Relaxed surfaces of NaNdSe2O8 (P-1)

Miller indices refer to the conventional cell with roughly a = 6.4 Å, b = 7.0 Å, c = 7.2 Å, alpha = 99.0°, beta = 96.3°, gamma = 90.7°. A slab's termination, or an adsorbate's site, needn't be the most stable one. Unless it was free, the lattice is the bulk crystal's, which may come from another functional.

A (001) slab (2 Na, 2 Nd, 16 O and 4 Se atoms), relaxed in r2SCAN with the first 10 atoms held:
24
Lattice="6.5802 0 0 0.0523 7.1139 0 0 0 22.4263" pbc="T T F"
Se 0.217 1.31 8.408
Nd 3.557 1.231 8.534
O 5.811 0.048 8.804
O 1.151 4.553 9.104
O 1.315 1.631 9.617
O 3.574 3.123 10.309
O 3.738 0.202 10.822
O 5.657 4.706 11.122
Nd 1.332 3.523 11.391
Se 4.671 3.445 11.518
O 1.157 5.026 6.545
O 1.228 1.025 7.167
O 3.105 3.4 7.573
Se 2.151 4.743 7.778
Na 5.595 4.886 8.024
O 3.263 5.972 8.047
O 5.67 2.503 8.191
O 5.799 2.252 11.736
O 1.677 5.897 11.879
Na 5.927 6.982 11.9
Se 2.737 0.011 12.148
O 1.785 1.355 12.353
O 3.66 3.731 12.759
O 3.784 6.843 13.381

A (001) slab with H2O added as an adsorbate (2 H, 2 Na, 2 Nd, 17 O and 4 Se atoms), relaxed in r2SCAN with the first 9 atoms held:
27
Lattice="6.5802 0 0 0.0523 7.1139 0 0 0 22.4263" pbc="T T F"
O 1.157 5.026 6.545
O 1.228 1.025 7.167
O 3.105 3.4 7.573
Se 2.151 4.743 7.778
Na 5.595 4.886 8.024
O 3.263 5.972 8.047
O 5.67 2.503 8.191
Se 0.217 1.31 8.408
Nd 3.557 1.231 8.535
O 5.784 0.048 8.782
O 1.247 4.573 9.163
O 1.243 1.646 9.675
O 3.659 3.061 10.248
O 3.537 0.188 10.67
O 5.692 4.682 11.08
Nd 1.406 3.543 11.335
Se 4.69 3.441 11.509
O 5.775 2.235 11.797
Na 5.855 6.949 11.761
O 1.583 5.959 11.915
Se 2.688 0.026 12.093
O 1.841 1.405 12.427
O 3.624 3.798 12.686
O 3.833 6.806 13.234
O 1.077 3.801 13.832
H 1.719 4.47 14.106
H 1.419 2.962 14.17

A (001) slab with H2O added as an adsorbate (2 H, 2 Na, 2 Nd, 17 O and 4 Se atoms), relaxed in r2SCAN with the first 9 atoms held:
27
Lattice="6.5802 0 0 0.0523 7.1139 0 0 0 22.4263" pbc="T T F"
O 1.157 5.026 6.545
O 1.228 1.025 7.167
O 3.105 3.4 7.573
Se 2.151 4.743 7.778
Na 5.595 4.886 8.024
O 3.263 5.972 8.047
O 5.67 2.503 8.191
Se 0.217 1.31 8.408
Nd 3.557 1.231 8.535
O 5.786 0.048 8.783
O 1.245 4.572 9.161
O 1.244 1.643 9.675
O 3.659 3.06 10.249
O 3.543 0.189 10.67
O 5.693 4.678 11.076
Nd 1.409 3.545 11.337
Se 4.693 3.437 11.508
Na 5.858 6.948 11.739
O 5.778 2.231 11.797
O 1.59 5.952 11.903
Se 2.691 0.021 12.092
O 1.84 1.399 12.424
O 3.63 3.799 12.686
O 3.836 6.801 13.232
O 1.063 3.731 13.837
H 1.336 2.849 14.126
H 1.749 4.33 14.159

A (001) slab (2 Na, 2 Nd, 16 O and 4 Se atoms), relaxed in r2SCAN with the first 9 atoms held:
24
Lattice="6.5802 0 0 0.0523 7.1139 0 0 0 22.4263" pbc="T T F"
O 1.157 5.026 6.545
O 1.228 1.025 7.167
O 3.105 3.4 7.573
Se 2.151 4.743 7.778
Na 5.595 4.886 8.024
O 3.263 5.972 8.047
O 5.67 2.503 8.191
Se 0.217 1.31 8.408
Nd 3.557 1.231 8.535
O 5.79 0.045 8.776
O 1.248 4.562 9.167
O 1.241 1.666 9.671
O 3.681 3.078 10.246
O 3.521 0.185 10.648
O 5.691 4.722 11.124
Nd 1.417 3.562 11.319
Se 4.677 3.481 11.53
O 5.778 2.299 11.868
O 1.581 5.954 11.916
Na 5.863 7.007 11.873
Se 2.676 0.043 12.081
O 1.806 1.42 12.361
O 3.57 3.847 12.669
O 3.835 6.867 13.214
